Relaxed structures from a DFT study of Ta(OEt)5 adsorbed on hydroxylated α-Al2O3(0001), with 15.3 bridging OH per nm²

They can include metastable forms and reference structures, such as a clean host or a free molecule. Learned potentials proposed many of the starting structures, and made any amorphous part.

The free adsorbate (C10H25O5Ta), relaxed in r2SCAN+rVV10:
41
C10H25O5Ta
Ta 0.429 0.272 -0.187
C -2.979 -1.297 0.267
C -2.093 -1.265 -0.961
O -1.284 -0.104 -0.962
H -3.619 -2.181 0.259
H -2.37 -1.321 1.173
H -3.613 -0.41 0.304
H -1.457 -2.157 -0.998
H -2.701 -1.244 -1.872
C 1.667 -3.334 1.546
C 0.434 -2.466 1.397
O 0.581 -1.577 0.323
H 2.543 -2.715 1.742
H 1.844 -3.907 0.634
H 1.544 -4.033 2.376
H 0.263 -1.883 2.312
H -0.452 -3.093 1.228
C -1.137 1.894 2.78
C 0.335 1.822 2.428
O 0.616 0.648 1.686
H -1.744 1.928 1.873
H -1.434 1.017 3.358
H -1.35 2.787 3.37
H 0.945 1.791 3.336
H 0.634 2.702 1.849
C 2.235 -1.595 -2.885
C 2.83 -0.877 -1.692
O 1.986 0.178 -1.265
H 1.281 -2.05 -2.613
H 2.068 -0.899 -3.707
H 2.906 -2.385 -3.229
H 2.977 -1.577 -0.862
H 3.799 -0.438 -1.947
C -0.551 3.92 -1.991
C -0.919 3.075 -0.789
O 0.069 2.112 -0.542
H -1.322 4.671 -2.178
H 0.398 4.431 -1.823
H -0.453 3.294 -2.878
H -1.874 2.558 -0.959
H -1.035 3.708 0.1

A slab (Al49C10H46O89Ta), relaxed in r2SCAN+rVV10 with the first 35 atoms held:
195
Lattice="12.5758 0 0 -6.2879 10.891 0 0 0 31" pbc="T T F"
Al 0.001 0 5
Al 8.085 1.556 5
Al 3.594 3.112 5
Al -0.897 4.668 5
Al 7.187 6.224 5
Al 2.696 7.78 5
Al -1.796 9.335 5
O 11.002 0.59 5.137
O 1.299 1.069 5.137
O 3.871 1.453 5.137
O 6.511 2.146 5.137
O 9.383 2.625 5.137
O -0.621 3.009 5.137
O 2.019 3.702 5.137
O 4.892 4.181 5.137
O 7.464 4.565 5.137
O -2.472 5.258 5.137
O 0.401 5.737 5.137
O 2.972 6.121 5.137
O 5.612 6.814 5.137
O -4.091 7.293 5.137
O -1.519 7.677 5.137
O 1.121 8.369 5.137
O 3.994 8.848 5.137
O 6.565 9.233 5.137
O -3.37 9.925 5.137
O -0.498 10.404 5.137
O 2.074 10.789 5.137
Al 5.391 1.038 6.002
Al 0.899 2.594 6.002
Al 8.984 4.149 6.002
Al 4.492 5.705 6.002
Al 0.001 7.261 6.002
Al -4.49 8.817 6.002
Al 3.594 10.373 6.002
Al 2.694 0.52 6.28
Al 10.781 2.075 6.282
Al 6.29 3.632 6.279
Al 1.797 5.186 6.284
Al -2.694 6.741 6.281
Al 5.392 8.298 6.281
Al 0.9 9.854 6.28
O 4.271 0.067 7.275
O 6.788 0.559 7.275
O 9.596 0.929 7.279
O -0.214 1.622 7.277
O 2.298 2.117 7.277
O 5.104 2.49 7.279
O 7.868 3.175 7.278
O 10.384 3.669 7.279
O 0.616 4.046 7.279
O 3.377 4.734 7.281
O 5.892 5.225 7.276
O 8.701 5.598 7.277
O -1.112 6.29 7.28
O 1.399 6.79 7.288
O 4.211 7.158 7.283
O 6.972 7.843 7.279
O -3.092 8.338 7.276
O -0.279 8.714 7.286
O 2.481 9.396 7.28
O 4.991 9.889 7.281
O -4.775 10.267 7.278
Al 8.085 1.554 8.147
Al -1.803 9.335 8.145
Al 0.002 0.001 8.153
Al 3.589 3.114 8.153
Al -0.894 4.668 8.154
Al 7.191 6.218 8.151
Al 2.704 7.781 8.152
Al 5.378 1.053 8.599
Al 0.896 2.593 8.615
Al 8.985 4.142 8.613
Al 4.495 5.701 8.614
Al 0.004 7.262 8.618
Al -4.497 8.815 8.613
Al 3.598 10.372 8.614
O 11.198 0.482 9.45
O -0.71 10.312 9.443
O 8.352 0.084 9.46
O 1.116 0.963 9.465
O 3.867 1.678 9.463
O 6.698 2.022 9.465
O 9.197 2.505 9.458
O -0.619 3.232 9.468
O 2.202 3.588 9.472
O 4.713 4.071 9.465
O 7.468 4.781 9.464
O -2.287 5.142 9.466
O 0.215 5.631 9.464
O 2.968 6.339 9.458
O 5.805 6.695 9.461
O 8.304 7.184 9.463
O -1.518 7.902 9.46
O 1.324 8.285 9.499
O 3.793 8.746 9.494
O 6.563 9.451 9.464
O -3.19 9.808 9.47
Al 0.832 9.876 10.325
Al 2.695 0.517 10.39
Al 10.788 2.07 10.399
Al 6.299 3.62 10.388
Al 1.794 5.177 10.41
Al -2.69 6.737 10.383
Al 5.404 8.288 10.397
Al 12.555 0.015 10.724
Al 8.078 1.56 10.719
Al 3.579 3.13 10.723
Al -0.92 4.68 10.726
Al 7.171 6.237 10.722
Al 2.7 7.746 10.724
Al -1.823 9.349 10.723
O 9.626 1.104 11.506
O 4.253 7.28 11.548
O -0.251 8.905 11.532
O 6.993 0.394 11.59
O -0.414 1.535 11.634
O 2.452 1.999 11.612
O 5.121 2.642 11.569
O 7.666 3.078 11.629
O -2.055 3.559 11.601
O 0.614 4.214 11.589
O 3.177 4.647 11.62
O 6.059 5.097 11.618
O 8.715 5.767 11.569
O -1.308 6.216 11.618
O 1.53 6.668 11.571
H -0.543 6.819 11.6
O 6.774 7.761 11.622
O -2.933 8.216 11.616
H 7.518 8.385 11.641
O 5.111 9.785 11.56
O -4.765 10.432 11.564
O -2.216 10.873 11.627
H 4.819 0.603 11.654
H 0.339 2.148 11.669
H 8.436 3.672 11.656
H 3.909 5.287 11.656
H 3.202 9.83 11.7
O 2.452 9.22 11.915
H 9.722 0.96 12.45
H 2.84 1.713 12.443
H -1.723 3.241 12.443
H 6.479 4.803 12.43
H -2.532 7.922 12.437
H -0.081 9.16 12.45
H 7.332 0.219 12.478
H 5.279 2.92 12.471
H 0.748 4.537 12.481
H 8.871 6.042 12.472
H 1.777 6.549 12.505
H 4.439 7.533 12.458
H 5.247 9.549 12.486
H -4.628 10.694 12.474
H -0.603 7.358 13.802
H 7.122 9.14 13.809
O 8.756 0.136 13.918
H 2.266 4.36 13.93
H -2.079 9.422 14.006
H 4.072 5.999 14.093
O 2.32 7.088 14.12
O 4.42 8.833 14.091
Ta 2.473 9.07 14.093
H 8.39 2.114 14.243
O 0.529 9.029 14.163
H 10.866 1.663 14.434
C -0.461 8.111 14.588
H 6.372 10.543 14.609
C 3.18 6.14 14.719
C 6.656 9.494 14.729
C 8.778 1.246 14.791
C 2.472 4.812 14.902
C -1.759 8.841 14.875
H 5.723 7.59 15.079
H -2.548 8.129 15.133
C 5.439 8.649 15.055
C 10.19 1.51 15.28
H 3.103 4.119 15.465
H 1.537 4.948 15.451
H -0.103 7.578 15.476
H -5.187 9.425 15.536
H 8.108 1.056 15.64
H 3.515 6.53 15.691
H -1.637 9.534 15.711
H 10.556 0.657 15.855
H 10.219 2.399 15.914
H 5.028 8.91 16.038
O 2.595 9.211 15.991
H 0.719 9.545 16.751
C 1.733 9.309 17.098
H 1.419 7.183 17.262
H 2.069 10.141 17.729
C 1.743 8.016 17.889
H 2.75 7.798 18.249
H 1.074 8.087 18.75

A slab (Al49C10H46O89Ta), relaxed in r2SCAN+rVV10 with the first 35 atoms held:
195
Lattice="12.5758 0 0 -6.2879 10.891 0 0 0 31" pbc="T T F"
Al 0.001 0 5
Al 8.085 1.556 5
Al 3.594 3.112 5
Al -0.897 4.668 5
Al 7.187 6.224 5
Al 2.696 7.78 5
Al -1.796 9.335 5
O 11.002 0.59 5.137
O 1.299 1.069 5.137
O 3.871 1.453 5.137
O 6.511 2.146 5.137
O 9.383 2.625 5.137
O -0.621 3.009 5.137
O 2.019 3.702 5.137
O 4.892 4.181 5.137
O 7.464 4.565 5.137
O -2.472 5.258 5.137
O 0.401 5.737 5.137
O 2.972 6.121 5.137
O 5.612 6.814 5.137
O -4.091 7.293 5.137
O -1.519 7.677 5.137
O 1.121 8.369 5.137
O 3.994 8.848 5.137
O 6.565 9.233 5.137
O -3.37 9.925 5.137
O -0.498 10.404 5.137
O 2.074 10.789 5.137
Al 5.391 1.038 6.002
Al 0.899 2.594 6.002
Al 8.984 4.149 6.002
Al 4.492 5.705 6.002
Al 0.001 7.261 6.002
Al -4.49 8.817 6.002
Al 3.594 10.373 6.002
Al 2.695 0.519 6.284
Al 10.78 2.074 6.281
Al 6.29 3.631 6.281
Al 1.798 5.187 6.28
Al -2.696 6.743 6.279
Al 5.391 8.298 6.283
Al 0.899 9.855 6.279
O 4.275 0.068 7.282
O 6.79 0.556 7.275
O 9.6 0.929 7.277
O -0.214 1.621 7.28
O 2.298 2.121 7.288
O 5.109 2.49 7.283
O 7.87 3.174 7.278
O 10.381 3.67 7.273
O 0.619 4.046 7.284
O 3.378 4.73 7.28
O 5.889 5.223 7.28
O 8.699 5.601 7.276
O -1.119 6.291 7.273
O 1.399 6.783 7.277
O 4.204 7.152 7.28
O 6.972 7.846 7.278
O -3.092 8.34 7.278
O -0.285 8.713 7.279
O 2.479 9.398 7.279
O 4.993 9.892 7.28
O -4.774 10.27 7.28
Al 8.088 1.55 8.149
Al -0.905 4.667 8.144
Al 2.694 7.778 8.149
Al 0.004 0 8.154
Al 3.601 3.114 8.154
Al 7.189 6.224 8.153
Al -1.8 9.338 8.153
Al 5.391 1.035 8.613
Al 0.901 2.595 8.618
Al 8.978 4.147 8.61
Al 4.496 5.705 8.613
Al -0.013 7.275 8.6
Al -4.493 8.816 8.616
Al 3.595 10.364 8.613
O 0.186 5.643 9.436
O 8.366 0.112 9.464
O 11.188 0.471 9.467
O 1.115 0.966 9.47
O 3.867 1.674 9.464
O 6.703 2.027 9.459
O 9.202 2.514 9.459
O -0.627 3.231 9.45
O 2.224 3.614 9.497
O 4.689 4.076 9.486
O 7.463 4.785 9.455
O -2.294 5.141 9.468
O 2.964 6.309 9.471
O 5.805 6.709 9.451
O 8.302 7.186 9.468
O -1.523 7.902 9.464
O 1.307 8.247 9.466
O 3.807 8.727 9.463
O 6.568 9.455 9.471
O -3.188 9.814 9.473
O -0.679 10.296 9.466
Al 1.725 5.203 10.327
Al 2.694 0.515 10.411
Al 10.783 2.069 10.38
Al 6.304 3.623 10.387
Al -2.695 6.739 10.392
Al 5.398 8.289 10.4
Al 0.907 9.844 10.389
Al 12.555 0.012 10.727
Al 8.07 1.57 10.72
Al 3.599 3.096 10.729
Al -0.928 4.68 10.721
Al 7.167 6.235 10.726
Al 2.687 7.782 10.722
Al -1.815 9.353 10.721
O 5.151 2.626 11.55
O 0.641 4.228 11.501
O 6.011 5.111 11.529
O 4.23 7.312 11.533
O 6.956 0.431 11.619
O 9.612 1.097 11.569
O -0.411 1.548 11.617
O 2.442 2.01 11.597
H 0.349 2.156 11.598
O 7.672 3.092 11.613
O -2.037 3.547 11.614
H 8.411 3.722 11.644
O 8.709 5.76 11.566
O -1.32 6.204 11.626
O 1.577 6.626 11.578
O 6.77 7.754 11.637
O -2.94 8.222 11.613
O -0.275 8.874 11.578
O 2.279 9.302 11.627
O 5.136 9.776 11.607
O -4.771 10.442 11.59
O -2.212 10.872 11.623
H 4.812 0.616 11.651
H 4.061 5.211 11.694
H -0.568 6.818 11.657
H 7.526 8.365 11.669
H 3.044 9.903 11.656
O 3.328 4.582 11.908
H 7.377 0.145 12.433
H -1.637 3.257 12.437
H 0.847 4.386 12.44
H -2.549 7.934 12.441
H 5.491 9.464 12.442
H 9.764 1.381 12.47
H 2.737 1.863 12.508
H 5.361 2.873 12.454
H 6.052 4.858 12.461
H 8.855 5.998 12.481
H 1.851 6.434 12.48
H 4.324 7.322 12.488
H -0.151 9.191 12.473
H -4.628 10.754 12.484
H 0.175 2.641 13.827
H 1.535 8.385 13.807
H 5.215 1.461 13.96
H 7.96 4.228 13.968
O 1.399 4.273 14.016
O 5.323 4.412 14.043
Ta 3.343 4.458 14.112
H -1.192 4.77 14.077
O 3.327 6.402 14.09
H -2.874 10.683 14.061
O 3.449 2.497 14.166
H 6.364 6.179 14.215
C 0.419 3.416 14.567
C 4.404 1.593 14.688
C 6.228 5.235 14.765
C 1.651 7.977 14.813
H 3.789 8.262 14.812
C -0.818 4.211 14.94
C 7.556 4.526 14.938
C 3.764 0.252 14.987
H 0.93 7.169 14.957
C 3.065 7.456 14.993
H -1.608 3.547 15.299
H 0.833 2.903 15.443
H 8.276 5.177 15.442
H -1.794 10.469 15.443
H 7.43 3.622 15.538
H 1.443 8.765 15.541
H 4.853 2.024 15.592
H 2.925 0.368 15.677
H -0.588 4.929 15.73
H 5.789 5.485 15.739
O 3.343 4.551 16.017
H 3.22 7.082 16.013
H 2.877 2.705 16.787
C 3.046 3.737 17.124
H 2.111 4.091 17.578
H 5.101 3.428 17.694
C 4.171 3.788 18.138
H 4.329 4.811 18.48
H 3.935 3.164 19.003

A slab (Al49C10H46O89Ta), relaxed in r2SCAN+rVV10 with the first 35 atoms held:
195
Lattice="12.5758 0 0 -6.2879 10.891 0 0 0 31" pbc="T T F"
Al 0.001 0 5
Al 8.085 1.556 5
Al 3.594 3.112 5
Al -0.897 4.668 5
Al 7.187 6.224 5
Al 2.696 7.78 5
Al -1.796 9.335 5
O 11.002 0.59 5.137
O 1.299 1.069 5.137
O 3.871 1.453 5.137
O 6.511 2.146 5.137
O 9.383 2.625 5.137
O -0.621 3.009 5.137
O 2.019 3.702 5.137
O 4.892 4.181 5.137
O 7.464 4.565 5.137
O -2.472 5.258 5.137
O 0.401 5.737 5.137
O 2.972 6.121 5.137
O 5.612 6.814 5.137
O -4.091 7.293 5.137
O -1.519 7.677 5.137
O 1.121 8.369 5.137
O 3.994 8.848 5.137
O 6.565 9.233 5.137
O -3.37 9.925 5.137
O -0.498 10.404 5.137
O 2.074 10.789 5.137
Al 5.391 1.038 6.002
Al 0.899 2.594 6.002
Al 8.984 4.149 6.002
Al 4.492 5.705 6.002
Al 0.001 7.261 6.002
Al -4.49 8.817 6.002
Al 3.594 10.373 6.002
Al 2.696 0.519 6.28
Al 10.778 2.075 6.279
Al 6.29 3.631 6.282
Al 1.798 5.188 6.279
Al -2.695 6.742 6.283
Al 5.391 8.297 6.281
Al 0.9 9.854 6.28
O 4.276 0.062 7.28
O 6.787 0.555 7.28
O 9.597 0.933 7.277
O -0.221 1.623 7.275
O 2.297 2.115 7.276
O 5.104 2.485 7.279
O 7.871 3.178 7.278
O 10.382 3.672 7.278
O 0.613 4.046 7.279
O 3.377 4.731 7.279
O 5.892 5.224 7.28
O 8.7 5.602 7.28
O -1.115 6.291 7.281
O 1.4 6.78 7.276
O 4.21 7.153 7.278
O 6.972 7.845 7.28
O -3.092 8.345 7.288
O -0.281 8.713 7.283
O 2.48 9.398 7.278
O 4.992 9.894 7.275
O -4.77 10.269 7.285
Al 12.57 0 8.145
Al 3.593 3.109 8.147
Al 2.698 7.774 8.15
Al 8.087 1.556 8.153
Al -0.902 4.67 8.152
Al 7.19 6.223 8.154
Al -1.788 9.337 8.153
Al 5.394 1.037 8.613
Al 0.886 2.607 8.6
Al 8.981 4.148 8.615
Al 4.492 5.698 8.612
Al 0.001 7.258 8.613
Al -4.489 8.819 8.618
Al 3.588 10.37 8.611
O 1.086 0.975 9.441
O 6.705 2.04 9.449
O 8.361 0.117 9.458
O 11.181 0.474 9.47
O 3.862 1.643 9.465
O 9.201 2.518 9.468
O -0.624 3.234 9.465
O 2.204 3.581 9.465
O 4.705 4.061 9.46
O 7.466 4.787 9.47
O -2.29 5.146 9.472
O 0.22 5.629 9.465
O 2.976 6.336 9.465
O 5.798 6.695 9.467
O 8.3 7.189 9.468
O -1.525 7.897 9.461
O 1.313 8.251 9.46
O 3.813 8.738 9.46
O 6.563 9.456 9.456
O -3.17 9.839 9.5
O -0.701 10.3 9.488
Al 2.628 0.538 10.333
Al 10.779 2.072 10.392
Al 6.296 3.622 10.397
Al 1.805 5.177 10.39
Al -2.696 6.738 10.409
Al 5.394 8.291 10.381
Al 0.913 9.845 10.391
Al 12.546 0.013 10.722
Al 8.065 1.567 10.725
Al 3.583 3.117 10.718
Al -0.917 4.686 10.719
Al 7.165 6.234 10.727
Al 2.68 7.794 10.72
Al -1.795 9.317 10.727
O 6.909 0.443 11.536
O 5.13 2.644 11.519
O -0.243 8.847 11.546
O -4.751 10.456 11.524
O 9.607 1.093 11.568
O -0.422 1.536 11.629
O 2.48 1.96 11.578
O 7.668 3.087 11.636
O -2.041 3.554 11.613
O 0.621 4.21 11.582
O 3.175 4.633 11.631
O 6.034 5.107 11.606
O 8.703 5.772 11.588
O -1.314 6.205 11.62
O 1.567 6.655 11.621
O 4.222 7.32 11.569
O 6.775 7.77 11.617
O -2.951 8.23 11.591
H 7.537 8.375 11.597
O 2.281 9.315 11.617
O 5.148 9.769 11.613
H 3.021 9.945 11.647
H 4.948 0.547 11.683
H 0.331 2.149 11.662
H 8.424 3.698 11.668
H 3.941 5.233 11.658
H -0.579 6.841 11.652
O -2.072 10.808 11.894
H -1.648 3.268 12.441
H 6.39 4.792 12.441
H 1.995 6.366 12.431
H 5.547 9.478 12.436
H 6.968 0.198 12.467
H 9.753 1.337 12.482
H 2.816 1.779 12.466
H 5.22 2.63 12.474
H 0.742 4.556 12.467
H 8.851 6.083 12.483
H 4.375 7.603 12.47
H -2.646 8.089 12.502
H -0.046 9.062 12.461
H -4.576 10.674 12.452
H -5.092 8.822 13.758
H 1.927 3.294 13.922
O 4.118 1.761 13.963
H -1.914 6.038 13.998
H 2.548 10.499 13.967
O -1.944 8.736 14.098
O -3.997 10.515 14.122
Ta -2.054 10.699 14.103
O -0.09 10.703 14.096
H 5.97 10.851 14.064
H -0.141 7.746 14.16
H 7.255 1.565 14.265
H 4.322 3.756 14.367
C -4.945 9.559 14.557
C 7.123 0.617 14.808
C 3.842 2.866 14.796
C -1.057 7.856 14.759
C 2.348 3.102 14.911
C 6.32 10.241 14.902
C 2.16 10.786 14.948
C -1.704 6.501 14.965
H 5.553 9.501 15.143
H 1.85 2.225 15.33
H 9.181 0.534 15.448
H -4.544 9.019 15.423
H -1.034 5.84 15.521
H -2.632 6.603 15.531
H 2.036 9.875 15.537
H 2.148 3.963 15.553
H -0.765 8.302 15.719
H 0.151 0.01 15.764
H 6.701 0.853 15.793
H 4.285 2.682 15.783
O -1.996 10.821 16.006
H 2.414 0.25 16.769
C -2.892 10.769 17.089
H -3.021 9.72 17.388
H 4.013 1.741 17.983
C 3.918 0.689 18.256
H 4.899 0.324 18.564
H 3.237 0.614 19.106

A slab (Al49C10H46O89Ta), relaxed in r2SCAN+rVV10 with the first 35 atoms held:
195
Lattice="12.5758 0 0 -6.2879 10.891 0 0 0 31" pbc="T T F"
Al 0.001 0 5
Al 8.085 1.556 5
Al 3.594 3.112 5
Al -0.897 4.668 5
Al 7.187 6.224 5
Al 2.696 7.78 5
Al -1.796 9.335 5
O 11.002 0.59 5.137
O 1.299 1.069 5.137
O 3.871 1.453 5.137
O 6.511 2.146 5.137
O 9.383 2.625 5.137
O -0.621 3.009 5.137
O 2.019 3.702 5.137
O 4.892 4.181 5.137
O 7.464 4.565 5.137
O -2.472 5.258 5.137
O 0.401 5.737 5.137
O 2.972 6.121 5.137
O 5.612 6.814 5.137
O -4.091 7.293 5.137
O -1.519 7.677 5.137
O 1.121 8.369 5.137
O 3.994 8.848 5.137
O 6.565 9.233 5.137
O -3.37 9.925 5.137
O -0.498 10.404 5.137
O 2.074 10.789 5.137
Al 5.391 1.038 6.002
Al 0.899 2.594 6.002
Al 8.984 4.149 6.002
Al 4.492 5.705 6.002
Al 0.001 7.261 6.002
Al -4.49 8.817 6.002
Al 3.594 10.373 6.002
Al 2.694 0.52 6.279
Al 10.781 2.075 6.283
Al 6.289 3.632 6.28
Al 1.797 5.187 6.284
Al -2.694 6.741 6.281
Al 5.392 8.298 6.281
Al 0.9 9.854 6.279
O 4.269 0.069 7.272
O 6.789 0.559 7.276
O 9.594 0.929 7.28
O -0.214 1.623 7.277
O 2.298 2.118 7.278
O 5.104 2.491 7.279
O 7.869 3.175 7.28
O 10.383 3.668 7.281
O 0.615 4.046 7.28
O 3.377 4.736 7.282
O 5.891 5.224 7.276
O 8.702 5.597 7.278
O -1.113 6.288 7.281
O 1.399 6.789 7.288
O 4.211 7.158 7.283
O 6.972 7.841 7.278
O -3.093 8.337 7.274
O -0.28 8.713 7.283
O 2.48 9.398 7.28
O 4.99 9.89 7.281
O -4.775 10.268 7.275
Al 8.084 1.555 8.149
Al -1.805 9.335 8.142
Al 0.003 0 8.151
Al 3.589 3.115 8.153
Al -0.894 4.667 8.156
Al 7.19 6.218 8.15
Al 2.703 7.78 8.154
Al 5.376 1.053 8.597
Al 0.897 2.594 8.615
Al 8.985 4.141 8.614
Al 4.492 5.704 8.614
Al 0.001 7.262 8.617
Al -4.497 8.812 8.611
Al 3.6 10.372 8.613
O 11.195 0.488 9.448
O -0.716 10.309 9.428
O 8.356 0.087 9.471
O 1.117 0.963 9.465
O 3.867 1.68 9.463
O 6.698 2.024 9.464
O 9.197 2.504 9.466
O -0.618 3.232 9.471
O 2.202 3.592 9.471
O 4.71 4.074 9.468
O 7.468 4.779 9.465
O -2.286 5.138 9.471
O 0.216 5.634 9.47
O 2.967 6.343 9.463
O 5.805 6.695 9.461
O 8.305 7.181 9.462
O -1.523 7.898 9.454
O 1.324 8.285 9.494
O 3.79 8.743 9.488
O 6.566 9.451 9.454
O -3.192 9.807 9.467
Al 0.821 9.871 10.313
Al 2.696 0.516 10.387
Al 10.788 2.064 10.4
Al 6.296 3.619 10.388
Al 1.796 5.187 10.409
Al -2.689 6.735 10.385
Al 5.408 8.29 10.396
Al 12.56 0.009 10.722
Al 8.078 1.558 10.724
Al 3.572 3.132 10.722
Al -0.918 4.681 10.732
Al 7.174 6.237 10.721
Al 2.699 7.775 10.731
Al -1.826 9.345 10.719
O 9.619 1.084 11.542
O 4.246 7.291 11.549
O -0.256 8.9 11.511
O 5.121 9.775 11.515
O 6.95 0.403 11.554
H 4.822 0.601 11.639
O -0.413 1.529 11.635
O 2.448 1.998 11.611
O 5.113 2.651 11.579
O 7.665 3.075 11.63
O -2.043 3.547 11.614
O 0.623 4.217 11.584
O 3.173 4.651 11.628
O 6.059 5.097 11.618
H 3.906 5.29 11.638
O 8.715 5.76 11.571
O -1.311 6.213 11.626
O 1.538 6.685 11.583
H -0.551 6.822 11.621
O 6.774 7.753 11.621
O -2.931 8.213 11.62
O -4.76 10.428 11.563
O -2.216 10.874 11.618
H 0.345 2.137 11.661
H 8.425 3.684 11.654
H 7.509 8.386 11.657
H 3.15 9.917 11.672
O 2.434 9.277 11.908
H 2.841 1.71 12.438
H -1.665 3.231 12.439
H 6.481 4.815 12.434
H -2.517 7.916 12.434
H -0.069 9.145 12.436
H 7.141 0.165 12.464
H 9.705 1.141 12.498
H 5.248 2.974 12.47
H 0.793 4.504 12.48
H 8.87 6.043 12.472
H 1.819 6.571 12.502
H 4.445 7.469 12.471
H 5.098 9.559 12.459
H -4.614 10.667 12.477
H 4.382 5.459 13.848
H 7.083 1.584 13.885
H -2.163 9.67 13.926
H 11.76 0.231 14.005
H 9.099 2.981 14.013
H 7.022 9.113 13.982
O 0.464 9.344 14.023
O 4.405 9.37 14.033
O 8.684 0.317 14.141
O 2.429 7.31 14.117
H -0.661 7.625 14.051
Ta 2.442 9.25 14.114
C 7.85 1.345 14.635
C -0.492 8.52 14.669
C 5.322 10.252 14.66
H 2.092 5.412 14.803
C 8.656 2.592 14.932
C 4.204 5.848 14.853
C -1.786 9.283 14.876
C 6.639 9.544 14.91
C 2.754 6.263 15.007
H 4.862 6.702 15.021
H 8.012 3.371 15.349
H -2.546 8.636 15.322
H -5.197 10.242 15.311
H 7.326 0.991 15.532
H -1.625 10.133 15.543
H 9.453 2.379 15.649
H 4.451 5.068 15.578
H -0.083 8.177 15.628
H 6.511 8.731 15.628
H 4.892 10.618 15.6
H 2.556 6.612 16.029
O 2.436 9.176 16.018
H 9.036 0.133 16.854
C 2.487 10.001 17.153
H 0.36 10.342 17.241
H 3.287 9.637 17.809
C 1.161 9.982 17.889
H 0.915 8.967 18.203
H 1.205 10.619 18.775
